Relaxed structures: Mn4GeS8

Films of Mn4GeS8 with (001) faces were cut to different thicknesses. Each has the bulk's composition, and bare surfaces. Indices refer to the conventional cell of the ordered crystal (F-43m). The in-plane lattice was held at the bulk's, and all atoms relaxed.

Mn4GeS8 (F-43m), spin-polarized, relaxed in r2SCAN:
{"group": "F-43m", "cell": {"a": 9.978}, "sites": [["Ge", "4a", 0, 0, 0], ["Mn", "16e", 0.1155, 0.1155, 0.3845], ["S", "16e", 0.1212, 0.1212, 0.6212], ["S", "16e", 0.1334, 0.1334, 0.1334]]}

Mn4GeS8 (F-43m), spin-polarized, relaxed in PBEsol:
{"group": "F-43m", "cell": {"a": 9.296}, "sites": [["Ge", "4a", 0, 0, 0], ["Mn", "16e", 0.1052, 0.1052, 0.3948], ["S", "16e", 0.1273, 0.1273, 0.6273], ["S", "16e", 0.1411, 0.1411, 0.1411]]}

The (001) surface of Mn4GeS8 (F-43m), 4.6 Å film, spin-polarized, relaxed in r2SCAN:
13
Lattice="7.0543 0 0 0 7.0543 0 0 0 15.6232" pbc="T T F"
S 0 1.511 6.395
S 0 5.543 6.395
S 3.527 1.672 6.477
S 3.527 5.382 6.477
Mn 1.742 0 6.802
Mn 5.312 0 6.802
Ge 3.527 3.527 7.812
Mn 0 1.742 8.821
Mn 0 5.312 8.821
S 1.672 3.527 9.146
S 5.382 3.527 9.146
S 1.511 0 9.229
S 5.543 0 9.229

The (001) surface of Mn4GeS8 (F-43m), 4.6 Å film, spin-polarized, relaxed in PBEsol:
13
Lattice="6.5734 0 0 0 6.5734 0 0 0 15.6232" pbc="T T F"
S 0 1.489 6.384
S 0 5.084 6.384
S 3.287 1.379 6.55
S 3.287 5.195 6.55
Mn 1.487 0 7.095
Mn 5.086 0 7.095
Ge 3.287 3.287 7.812
Mn 0 1.487 8.529
Mn 0 5.086 8.529
S 1.379 3.287 9.073
S 5.195 3.287 9.073
S 1.489 0 9.239
S 5.084 0 9.239

The (001) surface of Mn4GeS8 (F-43m), 9.3 Å film, spin-polarized, relaxed in r2SCAN:
26
Lattice="7.0543 0 0 0 7.0543 0 0 0 20.2713" pbc="T T F"
S 3.527 1.662 6.232
S 3.527 5.392 6.232
S 0 1.535 6.375
S 0 5.519 6.375
Mn 1.749 0 6.643
Mn 5.305 0 6.643
Ge 3.527 3.527 7.556
Mn 0 1.628 8.788
Mn 0 5.426 8.788
S 1.625 3.527 8.867
S 5.429 3.527 8.867
S 1.687 0 9.023
S 5.368 0 9.023
S 3.527 1.841 11.249
S 3.527 5.214 11.249
S 0 1.902 11.405
S 0 5.152 11.405
Mn 1.899 3.527 11.483
Mn 5.155 3.527 11.483
Ge 0 0 12.715
Mn 3.527 1.778 13.629
Mn 3.527 5.276 13.629
S 1.992 3.527 13.896
S 5.063 3.527 13.896
S 1.865 0 14.039
S 5.19 0 14.039

The (001) surface of Mn4GeS8 (F-43m), 9.3 Å film, spin-polarized, relaxed in PBEsol:
26
Lattice="6.5734 0 0 0 6.5734 0 0 0 20.2713" pbc="T T F"
S 3.287 1.331 6.497
S 3.287 5.242 6.497
S 0 1.588 6.638
S 0 4.985 6.638
Mn 1.468 0 7.094
Mn 5.105 0 7.094
Ge 3.287 3.287 7.689
Mn 0 1.39 8.834
Mn 0 5.183 8.834
S 1.427 3.287 9.093
S 5.146 3.287 9.093
S 1.638 0 9.194
S 4.936 0 9.194
S 3.287 1.649 11.077
S 3.287 4.924 11.077
S 0 1.859 11.179
S 0 4.714 11.179
Mn 1.897 3.287 11.437
Mn 4.677 3.287 11.437
Ge 0 0 12.582
Mn 3.287 1.818 13.177
Mn 3.287 4.755 13.177
S 1.698 3.287 13.634
S 4.875 3.287 13.634
S 1.956 0 13.774
S 4.618 0 13.774

The (001) surface of Mn4GeS8 (F-43m), 13.9 Å film, spin-polarized, relaxed in r2SCAN:
39
Lattice="7.0543 0 0 0 7.0543 0 0 0 24.9195" pbc="T T F"
S 3.527 1.669 6.07
S 3.527 5.386 6.07
S 0 1.57 6.263
S 0 5.484 6.263
Mn 1.744 0 6.5
Mn 5.31 0 6.5
Ge 3.527 3.527 7.382
Mn 0 1.628 8.641
Mn 0 5.427 8.641
S 1.667 3.527 8.748
S 5.387 3.527 8.748
S 1.692 0 8.885
S 5.363 0 8.885
S 3.527 1.833 11.248
S 0 1.942 11.151
S 0 5.112 11.151
S 3.527 5.221 11.248
Mn 1.899 3.527 11.291
Mn 5.155 3.527 11.291
Ge 0 0 12.46
Mn 3.527 1.899 13.628
Mn 3.527 5.155 13.628
S 1.833 3.527 13.672
S 5.221 3.527 13.672
S 1.942 0 13.769
S 5.112 0 13.769
S 0 1.692 16.034
S 0 5.363 16.034
S 3.527 1.667 16.171
S 3.527 5.387 16.171
Mn 1.628 0 16.278
Mn 5.427 0 16.278
Ge 3.527 3.527 17.538
Mn 0 1.744 18.419
Mn 0 5.31 18.419
S 1.57 0 18.656
S 5.484 0 18.656
S 1.669 3.527 18.849
S 5.386 3.527 18.849

The (001) surface of Mn4GeS8 (F-43m), 13.9 Å film, spin-polarized, relaxed in PBEsol:
39
Lattice="6.5734 0 0 0 6.5734 0 0 0 24.9195" pbc="T T F"
S 3.287 1.332 6.491
S 3.287 5.241 6.491
S 0 1.582 6.63
S 0 4.992 6.63
Mn 1.475 0 7.097
Mn 5.099 0 7.097
Ge 3.287 3.287 7.674
Mn 0 1.402 8.828
Mn 0 5.172 8.828
S 1.456 3.287 9.086
S 5.117 3.287 9.086
S 1.636 0 9.203
S 4.938 0 9.203
S 0 1.882 11.147
S 0 4.691 11.147
S 3.287 1.61 11.287
S 3.287 4.964 11.287
Mn 1.914 3.287 11.476
Mn 4.659 3.287 11.476
Ge 0 0 12.46
Mn 3.287 1.914 13.444
Mn 3.287 4.659 13.444
S 1.61 3.287 13.633
S 4.964 3.287 13.633
S 1.882 0 13.773
S 4.691 0 13.773
S 0 1.636 15.717
S 0 4.938 15.717
S 3.287 1.456 15.833
S 3.287 5.117 15.833
Mn 1.402 0 16.091
Mn 5.172 0 16.091
Ge 3.287 3.287 17.246
Mn 0 1.475 17.822
Mn 0 5.099 17.822
S 1.582 0 18.29
S 4.992 0 18.29
S 1.332 3.287 18.429
S 5.241 3.287 18.429
